Relaxed point defects in La3AlO6 (Cmc21)

Each is one defect in a periodic cell, named by the atoms that it adds and removes. Nearby atoms may have rearranged, and its site needn't be the most stable one. Unless it was free, the lattice is the bulk crystal's, which may come from another functional.

O in place of one La atom (Al8La23O49, charge +1, atomic moments summing to 1.7 μB), loosely relaxed in r2SCAN:
80
Lattice="-9.3658 0 5.6378 -9.3658 0 -5.6378 0 -11.7805 0" pbc="T T T"
La -9.301 -10.453 -5.59
Al -9.462 -3.554 -5.2
O -9.627 -5.163 -4.484
O -8.025 -2.896 -4.371
O -10.801 -2.729 -4.352
O -7.831 -11.692 -4.108
O -10.795 -11.612 -4.127
O -9.682 -8.604 -4.007
La -4.66 -7.261 -2.796
La -9.368 -1.239 -2.825
La -11.998 -10.294 -2.695
La -11.251 -4.56 -2.676
La -6.442 -10.558 -2.607
La -7.73 -4.686 -2.624
Al -9.326 -8.159 -2.355
Al -14.142 -2.351 -2.41
Al -4.743 -2.295 -2.389
O -9.304 -6.477 -1.769
O -14.249 -0.714 -1.742
O -4.752 -0.635 -1.747
O -15.458 -3.235 -1.56
O -6.142 -3.098 -1.607
O -7.936 -8.934 -1.537
O -3.392 -3.063 -1.501
O -12.722 -3.014 -1.538
O -10.667 -8.858 -1.379
O -6.188 -6.034 -1.391
O -13.955 -9.301 -1.34
O -4.61 -9.289 -1.337
O -12.619 -5.974 -1.29
O -3.2 -6.047 -1.28
O -9.373 -3.406 -1.344
O -10.842 -0.057 -1.312
O -7.899 -0.144 -1.279
O -15.69 -6.255 -0.971
La -9.323 -10.52 0.037
La -4.703 -4.676 -0.02
La -13.897 -4.493 -0.008
La -7.53 -7.196 0.191
La -11.16 -7.107 0.217
La -1.592 -7.06 0.233
O -16.197 -6.724 0.199
La -6.566 -1.38 0.153
La -15.903 -1.311 0.182
La -12.262 -1.152 0.16
La -2.921 -1.185 0.216
Al -13.95 -9.534 0.431
Al -4.623 -9.485 0.417
Al -9.451 -3.623 0.42
O -13.89 -11.224 1.023
O -9.444 -5.287 1.039
O -4.555 -11.135 1.086
O -6.032 -8.762 1.238
O -15.728 -5.944 1.24
O -10.843 -2.853 1.224
O -12.57 -8.734 1.28
O -3.31 -8.621 1.261
O -8.076 -2.904 1.319
O -15.256 -8.871 1.43
O -9.351 -8.345 1.438
O -10.804 -11.652 1.538
O -7.819 -11.709 1.531
O -3.222 -5.752 1.522
O -12.694 -5.739 1.542
O -14.066 -2.53 1.482
O -4.734 -2.532 1.47
O -6.213 -5.818 1.669
La -4.622 -7.2 2.756
La -9.366 -1.224 2.851
La -6.302 -10.647 2.976
La -12.175 -10.506 3.019
La -7.735 -4.67 3.016
La -11.278 -4.585 3.021
Al -9.383 -8.062 3.178
O -9.487 -6.394 3.715
O -7.959 -8.929 3.889
O -10.632 -8.921 4.089
O -9.436 -3.367 4.312
O -7.848 -0.073 4.341
O -10.846 -0.099 4.358

O in place of one Al atom (Al7La24O49, charge -2, atomic moments summing to 0.9 μB), loosely relaxed in r2SCAN:
80
Lattice="-9.3658 0 5.6378 -9.3658 0 -5.6378 0 -11.7805 0" pbc="T T T"
Al -9.355 -3.611 -5.255
O -9.341 -8.441 -4.669
O -9.348 -5.246 -4.572
O -10.736 -2.818 -4.437
O -7.976 -2.823 -4.431
O -10.855 -11.645 -4.109
O -7.849 -11.641 -4.109
La -9.351 -1.249 -2.871
La -4.673 -7.151 -2.795
La -14.033 -7.142 -2.787
La -11.305 -4.476 -2.704
La -7.469 -4.541 -2.703
La -12.191 -10.492 -2.524
La -6.524 -10.478 -2.523
Al -14.1 -2.255 -2.386
Al -4.649 -2.266 -2.388
O -10.225 -6.737 -2.157
O -8.937 -6.491 -1.798
O -14.092 -0.588 -1.772
O -4.665 -0.603 -1.762
O -15.472 -3.03 -1.561
O -6.027 -3.031 -1.55
O -3.281 -3.043 -1.556
O -12.73 -3.003 -1.525
O -9.38 -3.492 -1.389
O -14.117 -9.258 -1.291
O -4.599 -9.269 -1.285
O -15.538 -6.009 -1.301
O -12.593 -5.954 -1.287
O -6.187 -5.999 -1.298
O -3.187 -6.021 -1.29
O -10.837 -0.279 -1.325
O -7.878 -0.259 -1.319
O -11.041 -9.21 -1.084
O -7.715 -9.158 -1.137
La -9.363 -10.53 -0.058
La -4.688 -4.661 -0.02
La -14.057 -4.649 -0.001
La -11.202 -7.271 0.174
La -7.485 -7.309 0.219
La -16.923 -7.233 0.216
La -12.229 -1.266 0.215
La -6.493 -1.285 0.199
La -15.831 -1.217 0.202
La -2.895 -1.214 0.196
La -1.752 -7.192 0.264
Al -9.373 -3.672 0.381
Al -14.06 -9.519 0.458
Al -4.616 -9.526 0.465
O -13.971 -11.204 1.019
O -4.685 -11.212 1.021
O -9.395 -5.33 1.012
O -10.736 -2.881 1.233
O -7.988 -2.904 1.216
O -15.443 -8.793 1.324
O -3.244 -8.777 1.331
O -12.75 -8.711 1.363
O -5.943 -8.744 1.368
O -10.847 -11.694 1.536
O -7.849 -11.707 1.532
O -9.361 -8.398 1.467
O -15.51 -5.771 1.524
O -12.582 -5.778 1.533
O -6.139 -5.787 1.535
O -3.224 -5.739 1.521
O -14.057 -2.515 1.498
O -4.663 -2.529 1.503
La -9.356 -1.273 2.801
La -12.236 -10.517 3.002
La -6.467 -10.536 3.009
La -11.17 -4.676 2.993
La -7.562 -4.678 2.993
Al -9.362 -8.172 3.223
O -9.351 -6.495 3.833
O -10.758 -8.942 4.011
O -7.956 -8.949 3.994
O -9.362 -3.415 4.263
O -10.867 -0.164 4.326
O -7.86 -0.165 4.331
La -9.361 -10.515 5.61
